Relaxed structures: Ni3Sn4 with Cu on 3 of 9 Ni sites

The cell and atoms relaxed within their starting symmetry. The learned potential PET-MAD chose the sites of any additives.

The crystal (CuNi2Sn4), relaxed in r2SCAN:
{"group": "Cm", "cell": {"a": 12.264, "b": 4.093, "c": 5.269, "beta": 105.15}, "sites": [["Cu", "2a", 0.2855, 0.5, 0.6637], ["Ni", "2a", 0.2173, 0, 0.3489], ["Ni", "2a", 0.4974, 0.5, 0.9971], ["Sn", "2a", 0.0692, 0.5, 0.2997], ["Sn", "2a", 0.1694, 0, 0.8201], ["Sn", "2a", 0.3264, 0.5, 0.1859], ["Sn", "2a", 0.435, 0, 0.6846]]}
